Relaxed point defects in CsCuPtSe5 (P21/m)

Each is one defect in a periodic cell, named by the atoms that it adds and removes. Nearby atoms may have rearranged, and its site needn't be the most stable one. Unless it was free, the lattice is the bulk crystal's, which may come from another functional.

Cs in place of one Cu atom (Cs7Cu5Pt6Se30, charge +1, atomic moments summing to 0.7 μB), loosely relaxed in r2SCAN+rVV10:
48
Lattice="6.3679 7.3483 0.0003 4.3664 0 8.9986 8.3694 -7.3483 -8.998" pbc="T T T"
Cu 12.038 -1.77 -8.234
Se 13.365 -0.18 -7.091
Se 12.486 1.877 -6.137
Se 9.003 -1.621 -5.625
Cs 9.259 -5.574 -4.785
Cs 5.597 -1.609 -4.257
Cs 12.093 -2.098 -4.137
Se 12.12 1.831 -3.471
Se 12.347 -5.583 -3.266
Se 7.59 -3.474 -2.169
Se 14.079 -0.184 -2.1
Se 7.883 0.022 -1.973
Se 14.44 -3.646 -1.87
Se 8.046 3.76 -1.881
Se 9.361 -1.901 -1.663
Se 15.878 -1.697 -1.56
Se 3.366 -1.899 -1.412
Se 11.372 1.794 -1.205
Se 5.187 1.932 -1.244
Se 11.765 -5.573 -0.996
Cu 8.94 1.817 -0.921
Pt 12.525 -0.102 -0.162
Pt 12.442 3.768 -0.186
Pt 6.293 0.067 -0.102
Pt 12.912 -3.676 0.032
Pt 6.412 3.687 -0.045
Pt 0.248 -0.039 0.106
Cs 15.016 1.903 0.31
Cu 9.895 -1.845 0.653
Cu 3.739 -1.851 0.902
Se 7.394 -1.839 0.972
Se 13.942 -1.703 1.091
Se 7.681 5.38 1.216
Se 9.392 1.809 1.376
Se 3.117 1.881 1.355
Se 10.972 -0.017 1.716
Se 4.735 3.686 1.738
Se 11.262 -3.452 1.796
Se 4.717 0.101 1.791
Se 11.051 3.552 1.843
Se 6.817 -1.934 3.248
Se 7.075 5.285 3.492
Cs 6.978 1.716 4.015
Cs 13.325 1.876 4.005
Cs 10.186 5.572 4.993
Se 10.178 1.959 5.49
Se 6.135 -0.109 7.188
Cu 7.129 1.832 8.042

Cs in place of one Cu atom (Cs7Cu5Pt6Se30, charge -1, atomic moments summing to 0.7 μB), loosely relaxed in r2SCAN+rVV10:
48
Lattice="6.3679 7.3483 0.0003 4.3664 0 8.9986 8.3694 -7.3483 -8.998" pbc="T T T"
Cu 12.089 -1.716 -8.213
Se 13.333 -0.054 -7.182
Se 5.848 -4.814 -5.83
Se 9.102 -1.745 -5.574
Cs 9.117 -5.593 -4.943
Cs 5.658 -1.633 -4.255
Cs 12.175 -2.031 -4.176
Se 12.268 -5.586 -3.391
Se 12.215 1.805 -3.379
Se 7.58 -3.586 -2.152
Se 14.119 -0.188 -2.039
Se 7.866 0.038 -1.983
Se 14.504 -3.67 -1.935
Se 8.085 3.744 -1.874
Se 9.319 -1.889 -1.692
Se 15.92 -1.726 -1.54
Se 3.418 -1.923 -1.398
Se 5.195 1.935 -1.259
Se 11.766 -5.606 -1.084
Se 11.37 1.709 -1.113
Cu 8.939 1.81 -0.883
Pt 12.552 -0.16 -0.076
Pt 6.275 0.051 -0.121
Pt 12.466 3.685 -0.133
Pt 12.978 -3.77 -0.032
Pt 0.25 -0.062 0.027
Pt 6.426 3.678 -0.048
Cs 15.087 1.811 0.433
Cu 9.759 -1.76 0.601
Se 7.372 -1.854 0.964
Cu 10.047 5.469 0.95
Se 13.989 -1.806 1.12
Se 7.657 5.402 1.205
Se 3.131 1.875 1.344
Se 9.41 1.8 1.434
Se 11.184 -3.376 1.539
Se 4.724 3.696 1.713
Se 10.94 -0.054 1.753
Se 4.706 0.072 1.782
Se 11.055 3.558 1.888
Se 6.85 -1.92 3.264
Se 7.125 5.322 3.499
Cs 6.942 1.753 3.983
Cs 13.302 1.771 4.04
Cs 10.207 5.575 5.024
Se 10.115 1.993 5.451
Se 6.207 -0.12 7.13
Cu 7.139 1.821 8.04

Cs in place of one Pt atom (Cs7Cu6Pt5Se30, charge +1, atomic moments summing to 1.5 μB), loosely relaxed in r2SCAN+rVV10:
48
Lattice="6.3679 7.3483 0.0003 4.3664 0 8.9986 8.3694 -7.3483 -8.998" pbc="T T T"
Cu 11.845 -1.771 -8.01
Se 12.542 0.101 -6.795
Se 14.995 -1.545 -5.665
Se 8.8 -1.91 -5.541
Cs 8.994 -5.424 -5.001
Cs 5.609 -1.69 -4.135
Cs 11.965 -1.976 -3.968
Se 12.235 -5.638 -3.405
Se 12.239 1.828 -3.389
Se 7.827 -3.583 -1.985
Se 14.282 -0.119 -1.923
Se 7.986 -0.038 -1.883
Se 14.317 -3.726 -1.803
Se 8.109 3.745 -1.756
Se 11.177 -5.066 -1.413
Se 15.879 -1.872 -1.355
Se 9.509 -1.847 -1.448
Se 3.57 -2.044 -1.25
Se 5.31 1.934 -1.243
Se 11.546 1.783 -1.139
Cu 15.164 1.856 -0.94
Cu 9.03 1.786 -0.81
Cs 6.537 7.023 -0.241
Pt 12.572 -3.633 -0.051
Pt 6.369 0.034 -0.053
Pt 12.706 -0.068 -0.024
Pt 12.733 3.639 -0.031
Pt 6.533 3.533 0.125
Cu 9.991 -1.83 0.861
Cu 3.71 -1.819 1.083
Se 7.503 -1.825 1.093
Se 13.81 -1.921 1.196
Se 3.122 1.82 1.26
Se 15.598 1.977 1.362
Se 9.591 1.787 1.472
Se 4.657 3.668 1.731
Se 10.963 -3.742 1.816
Se 11.134 -0.012 1.842
Se 4.771 0.129 1.835
Se 7.942 4.66 1.778
Se 11.252 3.575 1.906
Se 6.806 -1.814 3.343
Cs 7.002 1.978 3.956
Cs 13.456 1.718 4.104
Cs 10.006 5.52 4.898
Se 10.29 1.997 5.49
Se 7.056 -0.164 6.572
Cu 7.264 1.79 7.886

Cs in place of one Pt atom (Cs7Cu6Pt5Se30, charge -1), relaxed in r2SCAN+rVV10:
48
Lattice="6.3679 7.3483 0.0003 4.3664 0 8.9986 8.3694 -7.3483 -8.998" pbc="T T T"
Cu 11.827 -1.751 -7.939
Se 12.315 0.164 -6.678
Se 8.808 -1.955 -5.487
Cs 9.025 -5.479 -4.966
Cs 5.633 -1.683 -4.083
Cs 12.02 -2.042 -3.96
Se 12.376 -5.723 -3.487
Se 12.232 1.779 -3.38
Se 7.838 -3.571 -1.944
Se 14.306 -0.145 -1.861
Se 8.006 0.003 -1.853
Se 14.397 -3.739 -1.758
Se 11.155 -4.73 -1.709
Se 8.153 3.777 -1.738
Se 9.52 -1.832 -1.473
Se 3.596 -2.02 -1.251
Se 15.934 -1.857 -1.298
Se 5.328 1.965 -1.225
Se 11.593 1.798 -1.11
Cu 15.32 1.821 -1.062
Cu 9.138 1.817 -0.86
Pt 12.614 -3.651 -0.067
Pt 12.709 -0.078 0.024
Pt 6.397 0.081 -0.019
Pt 12.734 3.674 0.002
Pt 6.498 3.657 0.076
Cu 9.966 -1.813 0.859
Cu 3.796 -1.816 1.08
Se 7.509 -1.799 1.112
Se 13.789 -1.954 1.233
Se 3.173 1.853 1.301
Se 15.531 2.013 1.269
Se 9.58 1.833 1.471
Se 10.953 -3.763 1.745
Se 7.942 4.764 1.712
Se 4.705 3.736 1.76
Se 11.096 -0.001 1.856
Se 4.808 0.15 1.871
Se 11.263 3.567 1.951
Se 6.877 -1.775 3.383
Se 6.705 5.745 3.484
Cs 7.082 2.066 3.97
Cs 13.473 1.695 4.084
Cs 10.067 5.497 4.946
Se 10.306 1.98 5.494
Se 6.885 -0.161 6.653
Cu 7.292 1.759 7.941
Cs 10.733 7.323 8.924

Cs in place of one Pt atom (Cs7Cu6Pt5Se30, charge -3), relaxed in r2SCAN+rVV10:
48
Lattice="6.3679 7.3483 0.0003 4.3664 0 8.9986 8.3694 -7.3483 -8.998" pbc="T T T"
Cu 11.933 -1.766 -7.942
Se 12.504 0.148 -6.746
Se 8.848 -1.894 -5.486
Cs 8.981 -5.441 -4.973
Cs 12.092 -2.159 -4.076
Cs 5.668 -1.653 -4.109
Se 12.264 -5.74 -3.514
Se 12.169 1.741 -3.422
Se 7.826 -3.594 -1.956
Se 14.297 -0.135 -1.911
Se 7.917 0.039 -1.831
Se 8.243 3.798 -1.791
Se 11.161 -4.744 -1.664
Se 14.398 -3.753 -1.746
Se 9.475 -1.811 -1.518
Se 3.702 -1.989 -1.282
Se 15.905 -1.852 -1.29
Se 11.562 1.771 -1.133
Se 5.267 2.066 -1.098
Cu 15.311 1.8 -1.018
Cu 9.084 1.829 -0.827
Pt 12.633 -3.642 -0.053
Pt 12.723 -0.086 -0.002
Pt 6.29 0.108 0.016
Pt 12.715 3.647 -0.016
Pt 6.658 3.679 0.103
Cu 9.918 -1.804 0.809
Cu 3.776 -1.849 1.057
Se 7.45 -1.793 1.102
Se 13.847 -1.945 1.228
Se 2.53 1.159 1.29
Se 15.558 1.984 1.315
Se 9.562 1.803 1.484
Se 4.726 3.645 1.572
Se 10.93 -3.724 1.73
Se 11.101 -0.036 1.827
Se 7.994 4.743 1.818
Se 4.627 0.157 1.859
Se 11.242 3.54 1.921
Se 6.934 -1.797 3.404
Se 6.835 5.8 3.615
Cs 6.937 2.088 3.879
Cs 13.399 1.726 4.112
Cs 10.121 5.458 4.9
Se 10.207 1.976 5.536
Se 7.06 -0.151 6.553
Cu 7.221 1.739 8.006
Cs 10.701 7.068 8.615

Cs in place of one Pt atom (Cs7Cu6Pt5Se30, charge +2, atomic moments summing to 0.7 μB), loosely relaxed in r2SCAN+rVV10:
48
Lattice="6.3679 7.3483 0.0003 4.3664 0 8.9986 8.3694 -7.3483 -8.998" pbc="T T T"
Cu 11.838 -1.757 -8.02
Se 12.621 0.118 -6.879
Se 8.79 -1.906 -5.525
Cs 9.012 -5.433 -5.017
Cs 5.598 -1.678 -4.148
Cs 11.983 -1.94 -3.997
Se 12.246 1.861 -3.395
Se 12.139 -5.611 -3.26
Se 7.847 -3.549 -2.041
Se 14.291 -0.072 -1.879
Se 8.018 -0.036 -1.898
Se 14.246 -3.697 -1.772
Se 8.097 3.753 -1.788
Se 9.552 -1.834 -1.469
Se 15.847 -1.862 -1.358
Se 3.558 -2.043 -1.262
Se 5.306 1.919 -1.27
Se 11.177 -5.196 -1.193
Se 11.544 1.771 -1.149
Cu 15.144 1.981 -0.884
Cu 9.01 1.809 -0.796
Cs 6.644 6.927 -0.274
Pt 6.382 0.024 -0.088
Pt 12.79 3.607 -0.057
Pt 12.512 -3.585 0.001
Pt 12.686 -0.077 -0.018
Pt 6.555 3.477 0.117
Cu 10.017 -1.839 0.844
Se 7.534 -1.826 1.058
Cu 10.044 5.506 1.085
Se 13.808 -1.902 1.221
Se 3.131 1.807 1.24
Se 15.593 1.963 1.426
Se 9.603 1.783 1.476
Se 4.655 3.665 1.688
Se 4.776 0.105 1.795
Se 7.964 4.567 1.795
Se 10.936 -3.721 1.906
Se 11.134 -0.011 1.858
Se 11.29 3.569 1.865
Se 6.803 -1.827 3.292
Se 6.624 5.795 3.253
Cs 6.909 1.973 3.987
Cs 13.441 1.735 4.122
Cs 9.994 5.54 4.89
Se 10.262 1.988 5.463
Se 7.112 -0.156 6.541
Cu 7.243 1.817 7.864

Cs in place of one Pt atom (Cs7Cu6Pt5Se30, charge -2, atomic moments summing to 0.7 μB), loosely relaxed in r2SCAN+rVV10:
48
Lattice="6.3679 7.3483 0.0003 4.3664 0 8.9986 8.3694 -7.3483 -8.998" pbc="T T T"
Cu 11.882 -1.752 -7.951
Se 12.455 0.16 -6.735
Se 8.837 -1.891 -5.494
Cs 9.001 -5.427 -4.992
Cs 5.665 -1.684 -4.09
Cs 12.047 -2.086 -4.008
Se 12.306 -5.714 -3.493
Se 12.196 1.751 -3.404
Se 7.842 -3.613 -1.949
Se 14.296 -0.175 -1.891
Se 7.971 -0.018 -1.856
Se 14.382 -3.74 -1.773
Se 8.126 3.753 -1.741
Se 11.158 -4.776 -1.643
Se 9.511 -1.855 -1.5
Se 3.599 -2.058 -1.277
Se 15.936 -1.869 -1.302
Se 5.267 1.974 -1.176
Se 11.555 1.773 -1.131
Cu 15.292 1.776 -1.026
Cu 9.073 1.793 -0.834
Pt 12.634 -3.659 -0.049
Pt 12.708 -0.086 0.001
Pt 6.342 0.072 -0.024
Pt 12.721 3.641 -0.019
Pt 6.498 3.639 0.111
Cu 9.941 -1.805 0.835
Cu 3.742 -1.861 1.058
Se 7.477 -1.813 1.094
Se 13.825 -1.939 1.222
Se 2.825 1.495 1.235
Se 15.573 2.004 1.297
Se 9.56 1.799 1.478
Se 10.951 -3.724 1.752
Se 11.101 -0.021 1.842
Se 4.699 0.126 1.824
Se 4.695 3.738 1.756
Se 7.946 4.728 1.765
Se 11.244 3.538 1.917
Se 6.912 -1.782 3.384
Se 6.8 5.808 3.543
Cs 6.983 2.057 3.913
Cs 13.418 1.732 4.097
Cs 10.104 5.495 4.926
Se 10.233 1.988 5.521
Se 6.99 -0.212 6.531
Cu 7.226 1.713 7.882
Cs 10.757 7.16 8.725

Cs in place of one Se atom (Cs7Cu6Pt6Se29, charge +1), loosely relaxed in r2SCAN+rVV10:
48
Lattice="6.3679 7.3483 0.0003 4.3664 0 8.9986 8.3694 -7.3483 -8.998" pbc="T T T"
Pt 14.677 -0.075 -8.858
Cu 11.89 -1.877 -8.08
Se 12.944 -0.016 -7.145
Se 8.924 -1.904 -5.464
Cs 8.756 -5.615 -5.147
Cs 12.221 -5.327 -4.334
Cs 5.712 -1.827 -3.979
Cs 12.06 -1.469 -3.933
Se 12.222 1.983 -3.443
Se 14.287 -3.655 -1.759
Se 8.094 -3.639 -1.803
Se 8.06 -0.07 -1.815
Se 14.427 0.005 -1.788
Se 8.044 3.688 -1.819
Se 15.908 -1.856 -1.414
Se 3.178 -1.815 -1.39
Se 9.643 -1.838 -1.307
Se 5.25 1.801 -1.242
Se 11.652 1.868 -1.169
Se 11.745 -5.555 -1.132
Cu 9.341 -5.504 -1.045
Cu 9.202 1.814 -1.016
Pt 6.415 -3.65 0.011
Pt 6.387 -0.008 -0.002
Pt 12.77 0.02 0.03
Pt 6.371 3.628 -0.021
Pt 12.693 -3.665 0.115
Cu 9.926 5.497 0.931
Cu 9.984 -1.8 1.019
Se 7.528 -1.813 1.213
Se 13.844 -1.839 1.24
Se 3.074 1.802 1.24
Se 7.476 5.434 1.249
Se 9.56 1.85 1.313
Se 15.815 1.833 1.343
Se 4.665 3.601 1.733
Se 4.679 0.04 1.782
Se 11.1 3.654 1.805
Se 11.008 -3.724 1.89
Se 11.115 0.075 1.851
Se 6.817 -1.822 3.47
Se 6.834 5.351 3.536
Cs 7.333 1.716 3.892
Cs 13.433 1.845 3.997
Cs 10.055 5.261 5.008
Se 10.345 1.764 5.521
Se 5.893 -0.052 7.256
Cu 7.174 1.813 7.888

Cs in place of one Se atom (Cs7Cu6Pt6Se29, charge +3), relaxed in r2SCAN+rVV10:
48
Lattice="6.3679 7.3483 0.0003 4.3664 0 8.9986 8.3694 -7.3483 -8.998" pbc="T T T"
Cu 11.965 -1.856 -8.218
Se 13.064 -0.065 -7.16
Se 8.809 -1.812 -5.638
Cs 8.988 -5.69 -5.323
Cs 5.572 -1.693 -4.152
Cs 11.984 -1.802 -4.107
Se 12.048 -5.56 -3.445
Se 12.41 2.126 -3.338
Cs 8.982 -3.659 -2.171
Se 14.283 -0.159 -1.98
Se 14.193 -3.759 -1.925
Se 7.757 0.025 -1.92
Se 8.083 3.552 -1.725
Se 15.821 -2.001 -1.518
Se 3.275 -1.956 -1.317
Se 5.1 1.878 -1.259
Se 9.962 -0.669 -1.229
Se 11.59 -5.684 -1.138
Se 11.751 1.999 -1.103
Cu 9.319 1.628 -1.025
Cu 15.713 0.897 -0.55
Pt 12.631 -3.741 -0.038
Pt 12.81 0.038 0
Pt 6.234 0.056 -0.042
Pt 6.354 3.606 -0.007
Pt 6.388 7.214 0.015
Pt 6.259 -3.447 0.069
Cu 10.019 -1.615 0.936
Cu 9.96 5.506 1.012
Se 13.836 -1.912 1.094
Se 7.498 -1.666 1.174
Se 7.511 5.401 1.222
Se 3.06 1.871 1.254
Se 15.812 1.837 1.514
Se 9.618 1.862 1.455
Se 10.976 -3.641 1.739
Se 4.621 0.117 1.815
Se 4.66 3.611 1.765
Se 11.137 3.681 1.904
Se 11.281 0.145 1.969
Se 6.782 -1.795 3.409
Se 6.755 5.427 3.441
Cs 6.953 1.827 4.009
Cs 13.512 1.912 4.17
Cs 9.992 5.509 4.985
Se 10.215 1.891 5.509
Se 6.005 -0.231 7.171
Cu 7.01 1.753 7.936

Cs in place of one Se atom (Cs7Cu6Pt6Se29, charge -1), loosely relaxed in r2SCAN+rVV10:
48
Lattice="6.3679 7.3483 0.0003 4.3664 0 8.9986 8.3694 -7.3483 -8.998" pbc="T T T"
Pt 14.664 -0.078 -8.771
Cu 11.999 -1.866 -8.295
Se 12.911 -0.035 -7.058
Se 9.083 -1.908 -5.674
Cs 8.709 -5.573 -5.125
Cs 12.087 -5.589 -4.213
Cs 5.824 -1.825 -4.034
Cs 12.136 -1.564 -3.904
Se 12.104 1.992 -3.486
Se 14.077 -3.752 -1.978
Se 14.512 0.01 -1.881
Se 8.083 -3.614 -1.793
Se 8.038 -0.03 -1.8
Se 8.048 3.651 -1.743
Se 16.425 -1.376 -1.61
Se 3.153 -1.809 -1.404
Se 9.639 -1.81 -1.328
Se 5.185 1.84 -1.196
Se 11.662 1.848 -1.179
Se 11.521 -5.671 -1.046
Cu 9.214 1.794 -0.923
Cu 9.125 -5.469 -0.834
Pt 12.828 -0.031 -0.076
Pt 12.559 -3.776 -0.031
Pt 6.407 -3.645 0.008
Pt 6.358 0.016 0.011
Pt 6.363 3.634 0.047
Cu 9.939 5.495 0.924
Se 13.923 -1.956 0.964
Cu 9.989 -1.828 0.995
Se 7.531 -1.793 1.199
Se 3.053 1.848 1.269
Se 7.495 5.444 1.298
Se 9.61 1.774 1.396
Se 15.758 1.813 1.515
Se 4.658 0.048 1.787
Se 11.226 -0.006 1.807
Se 4.636 3.64 1.791
Se 11.11 3.646 1.804
Se 10.995 -3.736 1.898
Se 6.931 -1.794 3.487
Se 6.981 5.425 3.613
Cs 13.335 1.812 4.042
Cs 7.25 1.856 3.952
Cs 10.204 5.186 4.962
Se 10.252 1.737 5.552
Se 5.875 0.002 7.335
Cu 7.065 1.95 7.954

Cs in place of one Se atom (Cs7Cu6Pt6Se29, charge -3), loosely relaxed in r2SCAN+rVV10:
48
Lattice="6.3679 7.3483 0.0003 4.3664 0 8.9986 8.3694 -7.3483 -8.998" pbc="T T T"
Pt 8.985 -6.863 -8.376
Cu 12.275 -1.702 -8.199
Se 13.302 0.083 -7.119
Se 8.782 -1.687 -5.399
Cs 8.974 -5.575 -4.87
Se 12.279 -5.197 -4.381
Cs 12.002 -1.529 -4.432
Cs 5.762 -1.859 -3.897
Se 12.167 1.87 -3.423
Se 13.516 -3.889 -2.837
Se 8.138 -0.117 -1.904
Se 8.088 3.736 -1.885
Se 8.058 -3.73 -1.824
Se 14.253 -0.325 -1.829
Cs 11.079 -5.928 -1.492
Se 3.225 -1.745 -1.453
Se 9.724 -1.974 -1.399
Se 15.948 -2.026 -1.397
Se 5.311 1.82 -1.085
Se 11.557 1.752 -1.144
Cu 9.086 1.813 -0.954
Cu 14.588 1.649 -0.378
Pt 6.547 -0.039 -0.025
Pt 12.761 3.588 0.023
Pt 6.462 3.717 -0.027
Pt 12.665 -0.155 0.058
Pt 13.276 -4.158 0.931
Cu 10.029 -1.903 0.935
Cu 3.728 -1.844 0.88
Se 2.77 2.204 1.126
Se 7.587 -1.927 1.182
Se 7.667 5.497 1.239
Se 13.974 -1.83 1.352
Se 9.502 1.812 1.36
Se 15.833 1.749 1.587
Se 4.805 0.057 1.681
Se 4.775 3.699 1.747
Se 11.087 3.612 1.814
Se 11.067 -3.761 1.907
Se 11.054 -0.024 1.922
Se 7.12 -2.033 3.492
Se 7.116 5.321 3.551
Cs 7.107 1.654 3.891
Cs 13.316 1.842 4.07
Cs 10.329 5.706 4.989
Se 10.22 1.803 5.594
Se 6.257 0.423 7.486
Cu 6.542 2.881 7.882

Cs in place of one Se atom (Cs7Cu6Pt6Se29, charge +2, atomic moments summing to 0.7 μB), relaxed in r2SCAN+rVV10:
48
Lattice="6.3679 7.3483 0.0003 4.3664 0 8.9986 8.3694 -7.3483 -8.998" pbc="T T T"
Cu 11.957 -1.848 -8.217
Se 13.048 -0.053 -7.155
Se 8.832 -1.829 -5.639
Cs 9.003 -5.684 -5.33
Cs 11.986 -1.824 -4.095
Cs 5.6 -1.748 -4.131
Se 12.05 -5.56 -3.454
Se 12.409 2.025 -3.424
Cs 8.9 -3.649 -2.19
Se 14.279 -0.143 -2.006
Se 14.217 -3.75 -1.918
Se 7.773 -0.027 -1.912
Se 8.099 3.549 -1.723
Se 15.834 -1.975 -1.518
Se 3.276 -1.949 -1.312
Se 5.12 1.868 -1.26
Se 9.984 -0.679 -1.206
Se 11.581 -5.665 -1.146
Se 11.803 2.058 -1.15
Cu 9.332 1.63 -1.017
Cu 15.708 0.901 -0.558
Pt 12.637 -3.732 -0.042
Pt 6.25 0.05 -0.029
Pt 12.812 0.067 -0.018
Pt 6.357 3.61 -0.011
Pt 6.375 7.227 0.018
Pt 6.241 -3.405 0.075
Cu 9.988 -1.648 0.962
Cu 9.961 5.505 1.015
Se 13.828 -1.89 1.082
Se 7.489 -1.675 1.205
Se 7.504 5.411 1.217
Se 3.069 1.871 1.26
Se 9.602 1.85 1.444
Se 15.806 1.841 1.512
Se 10.987 -3.645 1.747
Se 4.623 0.11 1.824
Se 4.657 3.621 1.758
Se 11.262 0.153 1.938
Se 11.09 3.677 1.958
Se 6.799 -1.775 3.457
Se 6.776 5.441 3.45
Cs 6.948 1.832 3.99
Cs 13.468 1.902 4.166
Cs 10.017 5.494 5.002
Se 10.182 1.874 5.491
Se 6.007 -0.217 7.185
Cu 7.029 1.759 7.941

Cs in place of one Se atom (Cs7Cu6Pt6Se29, charge -2, atomic moments summing to 0.7 μB), loosely relaxed in r2SCAN+rVV10:
48
Lattice="6.3679 7.3483 0.0003 4.3664 0 8.9986 8.3694 -7.3483 -8.998" pbc="T T T"
Pt 8.961 -6.904 -8.384
Cu 12.277 -1.69 -8.159
Se 13.299 0.088 -7.054
Se 8.782 -1.708 -5.441
Cs 9.02 -5.553 -4.851
Cs 11.99 -1.565 -4.351
Se 12.381 -5.204 -4.322
Cs 5.723 -1.873 -3.946
Se 12.199 1.857 -3.428
Se 13.68 -3.91 -2.812
Se 8.053 -0.081 -1.905
Se 8.069 3.735 -1.871
Se 8.031 -3.718 -1.841
Se 14.287 -0.304 -1.825
Cs 11.073 -5.867 -1.489
Se 15.983 -1.988 -1.37
Se 9.651 -1.928 -1.414
Se 3.219 -1.756 -1.433
Se 11.567 1.748 -1.159
Se 5.24 1.876 -1.137
Cu 9.092 1.807 -0.98
Cu 14.59 1.673 -0.356
Pt 12.688 -0.148 0.045
Pt 6.441 -0.004 -0.038
Pt 12.75 3.602 0.01
Pt 6.419 3.721 -0.032
Pt 13.304 -4.197 0.852
Cu 3.702 -1.853 0.89
Cu 10.047 -1.88 0.9
Se 7.556 -1.885 1.147
Se 2.804 2.149 1.243
Se 7.637 5.472 1.236
Se 13.985 -1.834 1.322
Se 9.52 1.805 1.332
Se 15.869 1.777 1.593
Se 4.739 0.052 1.692
Se 11.089 3.599 1.812
Se 4.766 3.701 1.773
Se 11.125 -3.745 1.857
Se 11.078 -0.013 1.912
Se 7.018 -1.987 3.441
Se 7.078 5.309 3.533
Cs 7.154 1.639 3.845
Cs 13.345 1.839 4.076
Cs 10.271 5.662 5.029
Se 10.226 1.806 5.575
Se 6.25 0.341 7.51
Cu 6.665 2.808 7.95

Cs in place of one Se atom (Cs7Cu6Pt6Se29, charge -4, atomic moments summing to 0.7 μB), loosely relaxed in r2SCAN+rVV10:
48
Lattice="6.3679 7.3483 0.0003 4.3664 0 8.9986 8.3694 -7.3483 -8.998" pbc="T T T"
Cu 12.623 -1.685 -8.294
Se 13.46 0.107 -7.097
Se 8.792 -1.687 -5.358
Cs 8.972 -5.564 -4.845
Cs 12.069 -1.55 -4.529
Se 12.272 -5.241 -4.304
Cs 5.726 -1.895 -3.989
Se 12.111 1.827 -3.469
Se 13.504 -3.892 -2.791
Se 8.05 -0.078 -1.956
Se 7.991 -3.713 -1.912
Se 8.107 3.758 -1.869
Se 14.246 -0.341 -1.805
Se 9.653 -1.958 -1.5
Se 3.291 -1.756 -1.452
Cs 11.068 -5.866 -1.332
Se 15.973 -2.039 -1.347
Se 11.517 1.736 -1.179
Se 5.293 1.875 -1.041
Cu 9.044 1.793 -0.947
Cu 14.509 1.659 -0.434
Pt 6.526 -0.017 -0.024
Pt 12.71 3.6 -0.044
Pt 6.508 3.741 0.007
Pt 12.611 -0.178 0.052
Pt 0.752 0.441 0.65
Cu 10.027 -1.886 0.815
Cu 3.796 -1.845 0.877
Pt 13.245 -4.191 0.969
Se 7.566 -1.929 1.112
Se 2.746 2.202 1.14
Se 7.764 5.459 1.304
Se 13.892 -1.849 1.375
Se 9.468 1.828 1.36
Se 15.539 1.925 1.614
Se 4.822 0.07 1.718
Se 10.964 -3.784 1.822
Se 11.108 3.59 1.811
Se 4.828 3.685 1.797
Se 10.984 -0.037 1.894
Se 7.105 -2.077 3.426
Se 7.283 5.233 3.628
Cs 7.095 1.623 3.924
Cs 13.248 1.821 4.112
Cs 10.403 5.749 5.058
Se 10.175 1.825 5.629
Se 6.329 0.414 7.482
Cu 6.562 2.914 7.914

Cu in place of one Cs atom (Cs5Cu7Pt6Se30, charge +2), relaxed in r2SCAN+rVV10:
48
Lattice="6.3679 7.3483 0.0003 4.3664 0 8.9986 8.3694 -7.3483 -8.998" pbc="T T T"
Cu 12.105 -1.815 -8.192
Se 13.091 0.135 -7.266
Se 8.873 -1.951 -5.778
Se 15.427 -1.08 -5.437
Cu 10.447 -6.574 -5.184
Cs 5.722 -1.897 -4.115
Cs 11.991 -1.839 -4.073
Se 11.977 -5.517 -3.741
Se 12.393 1.804 -3.401
Se 14.477 -3.629 -1.961
Se 14.279 -0.021 -2.023
Se 7.916 -3.682 -1.839
Se 7.853 -0.067 -1.805
Se 7.929 3.729 -1.605
Se 15.967 -1.787 -1.499
Se 11.521 -5.568 -1.374
Se 9.49 -1.865 -1.429
Se 3.217 -1.844 -1.344
Se 11.517 1.832 -1.206
Cu 15.444 1.758 -1.008
Cu 9.037 1.764 -0.903
Se 5.151 1.892 -0.9
Pt 12.814 -3.763 -0.172
Pt 12.727 -0.021 -0.097
Pt 12.656 3.687 -0.017
Pt 6.323 -0.001 0.137
Pt 6.296 3.756 0.245
Cu 10.025 -1.826 0.865
Se 13.927 -1.874 0.994
Cu 10.037 5.464 0.954
Se 7.522 -1.882 1.185
Se 7.525 5.677 1.245
Se 15.87 1.919 1.291
Se 9.544 1.739 1.391
Se 11.212 -3.728 1.666
Se 3.063 1.751 1.712
Se 11.202 -0.017 1.832
Se 11.088 3.554 1.878
Se 4.755 -0.057 2.019
Se 4.605 3.694 2.008
Se 6.866 -1.853 3.444
Cs 7.044 1.888 4.004
Cs 13.424 1.812 4.15
Cs 10.197 5.385 5.097
Se 10.119 1.819 5.823
Se 6.096 0.022 7.183
Cu 6.918 1.939 8.386
Pt 4.356 0.036 8.892

Cu in place of one Cs atom (Cs5Cu7Pt6Se30, charge -2), loosely relaxed in r2SCAN+rVV10:
48
Lattice="6.3679 7.3483 0.0003 4.3664 0 8.9986 8.3694 -7.3483 -8.998" pbc="T T T"
Cu 12.02 -1.86 -8.038
Se 13.135 0.045 -7.192
Se 9.02 -2.021 -5.433
Cu 7.872 -3.948 -5.313
Cs 12.163 -1.772 -3.952
Cs 5.691 -1.656 -3.919
Se 13.045 2.109 -3.907
Se 12.16 -5.534 -3.543
Se 7.764 -3.811 -2.039
Se 14.459 -3.672 -1.89
Se 14.314 -0.071 -1.753
Se 8.087 -0.044 -1.77
Se 8.056 3.637 -1.751
Se 9.689 -1.777 -1.385
Se 15.967 -1.812 -1.367
Se 11.587 -5.551 -1.265
Se 3.254 -1.902 -1.304
Se 5.233 1.806 -1.193
Se 11.556 1.653 -1.089
Cu 9.07 -5.483 -1.025
Cu 9.18 1.801 -0.762
Pt 12.774 -3.732 -0.1
Pt 6.361 -0.049 -0.014
Pt 6.367 3.623 0.037
Pt 12.655 3.557 -0.037
Pt 12.731 -0.1 0.155
Cu 9.996 -1.792 0.94
Cu 10.013 5.42 1.025
Se 7.514 -1.934 1.087
Se 13.928 -1.94 1.189
Se 7.513 5.473 1.193
Se 15.849 1.763 1.276
Se 3.1 1.778 1.41
Se 11.084 -3.751 1.646
Se 9.507 1.782 1.596
Se 4.722 0.002 1.84
Se 4.703 3.577 1.858
Se 11.125 3.559 1.944
Se 11.105 -0.005 2
Se 6.931 -1.906 3.41
Se 6.876 5.496 3.452
Cs 6.976 1.793 4.027
Cs 13.654 1.803 4.2
Cs 10.084 5.556 4.969
Se 10.204 1.916 5.509
Se 6.058 -0.093 7.15
Cu 7.132 1.797 8.075
Pt 10.745 7.307 8.951
